Relaxed crystal structures

Np2P2H (Ibam), relaxed in r2SCAN:
{"group": "Ibam", "cell": {"a": 5.729, "b": 11.494, "c": 5.701}, "sites": [["Np", "8j", 0.2219, 0.1161, 0], ["P", "8j", 0.2154, 0.362, 0], ["H", "4a", 0, 0, 0.25]]}

Zr4N5H (I4), relaxed in r2SCAN:
{"group": "I4", "cell": {"a": 7.257, "c": 4.499}, "sites": [["Zr", "8c", 0.3881, 0.1961, 0], ["N", "8c", 0.1048, 0.315, 0.0007], ["N", "2a", 0, 0, 0.5364], ["H", "2a", 0, 0, 0.7657]]}

Th4N5H (P2/m), relaxed in r2SCAN:
{"group": "P2/m", "cell": {"a": 6.939, "b": 3.976, "c": 5.952, "beta": 90.76}, "sites": [["Th", "2m", 0.3211, 0, 0.2679], ["Th", "2n", 0.8429, 0.5, 0.2412], ["N", "2m", 0.3411, 0, 0.6672], ["N", "2n", 0.831, 0.5, 0.6431], ["N", "1a", 0, 0, 0], ["H", "1e", 0.5, 0.5, 0]]}

Ti4N5H (I4), relaxed in r2SCAN:
{"group": "I4", "cell": {"a": 6.705, "c": 4.133}, "sites": [["Ti", "8c", 0.3886, 0.1966, 0], ["N", "8c", 0.104, 0.3116, 0.0016], ["N", "2a", 0, 0, 0.5354], ["H", "2a", 0, 0, 0.7835]]}

Sc2Nb2N5H (C2), relaxed in r2SCAN:
{"group": "I2", "cell": {"a": 6.966, "b": 4.333, "c": 7.105, "beta": 89.81}, "sites": [["Sc", "4c", 0.3907, 0, 0.2017], ["Nb", "4c", 0.8072, 0.0001, 0.3829], ["N", "4c", 0.0996, 0.0012, 0.3226], ["N", "4c", 0.69, 0.0021, 0.1076], ["N", "2a", 0, 0.5369, 0], ["H", "2a", 0, 0.7743, 0]]}

Y2UZrN5H (P1), relaxed in r2SCAN:
{"group": "P1", "cell": {"a": 5.959, "b": 5.929, "c": 4.64, "alpha": 112.87, "beta": 112.89, "gamma": 80.08}, "sites": [["Y", "1a", 0.0141, 0.4023, 0.4128], ["Y", "1a", 0.39, 0.2, 0], ["U", "1a", 0.7956, 0.9899, 0.5986], ["Zr", "1a", 0.6034, 0.5987, 0.8101], ["N", "1a", 0.2077, 0.7959, 0.6718], ["N", "1a", 0.4288, 0.2592, 0.5478], ["N", "1a", 0.6365, 0.619, 0.3261], ["N", "1a", 0.7592, 0.9888, 0.0803], ["N", "1a", 0.9602, 0.3493, 0.8578], ["H", "1a", 0.2037, 0.7988, 0.4479]]}

Sc2TiWN5H (P1), relaxed in r2SCAN:
{"group": "P1", "cell": {"a": 5.362, "b": 5.328, "c": 4.26, "alpha": 113.68, "beta": 113.3, "gamma": 79.8}, "sites": [["Sc", "1a", 0.0112, 0.3909, 0.4057], ["Sc", "1a", 0.39, 0.202, 0], ["Ti", "1a", 0.6222, 0.6058, 0.819], ["W", "1a", 0.7699, 0.9865, 0.5804], ["N", "1a", 0.1874, 0.8013, 0.6595], ["N", "1a", 0.4226, 0.2211, 0.5249], ["N", "1a", 0.6177, 0.6034, 0.313], ["N", "1a", 0.7806, 0.9906, 0.0865], ["N", "1a", 0.9662, 0.3699, 0.8711], ["H", "1a", 0.2003, 0.7938, 0.4216]]}

Nb5C4H (I4/m), relaxed in r2SCAN:
{"group": "I4/m", "cell": {"a": 7.043, "c": 4.477}, "sites": [["Nb", "8h", 0.1067, 0.3091, 0], ["Nb", "2b", 0, 0, 0.5], ["C", "8h", 0.4011, 0.1996, 0], ["H", "2a", 0, 0, 0]]}

Hf4TaN4H (I4/m), relaxed in PBEsol:
{"group": "I4/m", "cell": {"a": 7.023, "c": 4.495}, "sites": [["Hf", "8h", 0.0991, 0.301, 0], ["Ta", "2b", 0, 0, 0.5], ["N", "8h", 0.4012, 0.1999, 0], ["H", "2a", 0, 0, 0]]}

Hf2Zr2N5H (C2), relaxed in PBEsol:
{"group": "I2", "cell": {"a": 7.136, "b": 4.444, "c": 7.186, "beta": 90.18}, "sites": [["Zr", "4c", 0.388, 0, 0.1961], ["Hf", "4c", 0.8027, -0.0002, 0.3898], ["N", "4c", 0.1017, 0.0004, 0.3154], ["N", "4c", 0.6904, 0.0007, 0.1056], ["N", "2a", 0, 0.5382, 0], ["H", "2a", 0, 0.7733, 0]]}

Ta5C4H (I4/m), relaxed in r2SCAN:
{"group": "I4/m", "cell": {"a": 7.002, "c": 4.454}, "sites": [["Ta", "8h", 0.1045, 0.3062, 0], ["Ta", "2b", 0, 0, 0.5], ["C", "8h", 0.4011, 0.1988, 0], ["H", "2a", 0, 0, 0]]}

Hf2NbMo2C4H (C2/m), relaxed in PBEsol:
{"group": "I2/m", "cell": {"a": 7.032, "b": 4.455, "c": 6.963, "beta": 90.7}, "sites": [["Hf", "4i", 0.1033, 0, 0.3047], ["Mo", "4i", 0.6873, 0, 0.1093], ["Nb", "2b", 0, 0.5, 0], ["C", "4i", 0.4029, 0, 0.1999], ["C", "4i", 0.7971, 0, 0.3984], ["H", "2a", 0, 0, 0]]}

HfNb8WC8H2 (Cm), relaxed in r2SCAN:
{"group": "Cm", "cell": {"a": 9.942, "b": 4.474, "c": 9.986, "beta": 90.21}, "sites": [["Hf", "2a", 0.2055, 0, 0.1001], ["W", "2a", 0.8955, 0, 0.2152], ["Nb", "2a", 0.7946, 0, 0.8982], ["Nb", "2a", 0.102, 0, 0.7925], ["Nb", "2a", 0.7066, 0, 0.601], ["Nb", "2a", 0.3993, 0, 0.7068], ["Nb", "2a", 0.291, 0, 0.3988], ["Nb", "2a", 0.5987, 0, 0.2936], ["Nb", "2a", 0.502, 0, 0.0001], ["Nb", "2a", -0.0004, 0, 0.501], ["C", "2a", 0.3027, 0, 0.8984], ["C", "2a", 0.0975, 0, 0.3009], ["C", "2a", 0.703, 0, 0.1033], ["C", "2a", 0.899, 0, 0.6999], ["C", "2a", 0.8003, 0, 0.4001], ["C", "2a", 0.6017, 0, 0.8002], ["C", "2a", 0.1999, 0, 0.6004], ["C", "2a", 0.3995, 0, 0.2004], ["H", "2a", 0.0046, 0, 0.9904], ["H", "2a", 0.499, 0, 0.4982]]}

Zr4N5H (Cm), relaxed in PBEsol:
{"group": "Cm", "cell": {"a": 10.627, "b": 3.206, "c": 7.854, "beta": 119.48}, "sites": [["Zr", "2a", 0.8, 0, 0.195], ["Zr", "2a", 0.6142, 0, 0.3978], ["Zr", "2a", 0.2188, 0, 0.8036], ["Zr", "2a", 0.4241, 0, 0.6218], ["N", "2a", 0.22, 0, 0.3138], ["N", "2a", 0.8103, 0, 0.693], ["N", "2a", 0.0135, 0, 0.5039], ["N", "2a", 0.4064, 0, 0.1082], ["N", "2a", 0.6286, 0, 0.8954], ["H", "2a", 0.4744, 0, 0.0463]]}

HfNb4C3NH (Cm), relaxed in PBEsol:
{"group": "Im", "cell": {"a": 7.022, "b": 4.446, "c": 7.013, "beta": 90.16}, "sites": [["Hf", "2a", 0.104, 0, 0.305], ["Nb", "2a", 0.6909, 0, 0.1103], ["Nb", "2a", 0.8996, 0, 0.6916], ["Nb", "2a", 0.3038, 0, 0.898], ["Nb", "2a", 0.4999, 0, 0.501], ["C", "2a", 0.4026, 0, 0.2033], ["C", "2a", 0.7991, 0, 0.4023], ["C", "2a", 0.1998, 0, 0.6008], ["N", "2a", 0.5998, 0, 0.8031], ["H", "2a", 0.0096, 0, -0.0023]]}

HfNb4C3NH (Cm), relaxed in r2SCAN:
{"group": "Im", "cell": {"a": 7.069, "b": 4.474, "c": 7.07, "beta": 90.18}, "sites": [["Hf", "2a", 0.104, 0, 0.305], ["Nb", "2a", 0.6903, 0, 0.1118], ["Nb", "2a", 0.9004, 0, 0.6896], ["Nb", "2a", 0.3005, 0, 0.8993], ["Nb", "2a", 0.4996, 0, 0.5005], ["C", "2a", 0.4021, 0, 0.2037], ["C", "2a", 0.8001, 0, 0.4016], ["C", "2a", 0.1993, 0, 0.6], ["N", "2a", 0.599, 0, 0.8035], ["H", "2a", 0.0102, 0, 0.9993]]}
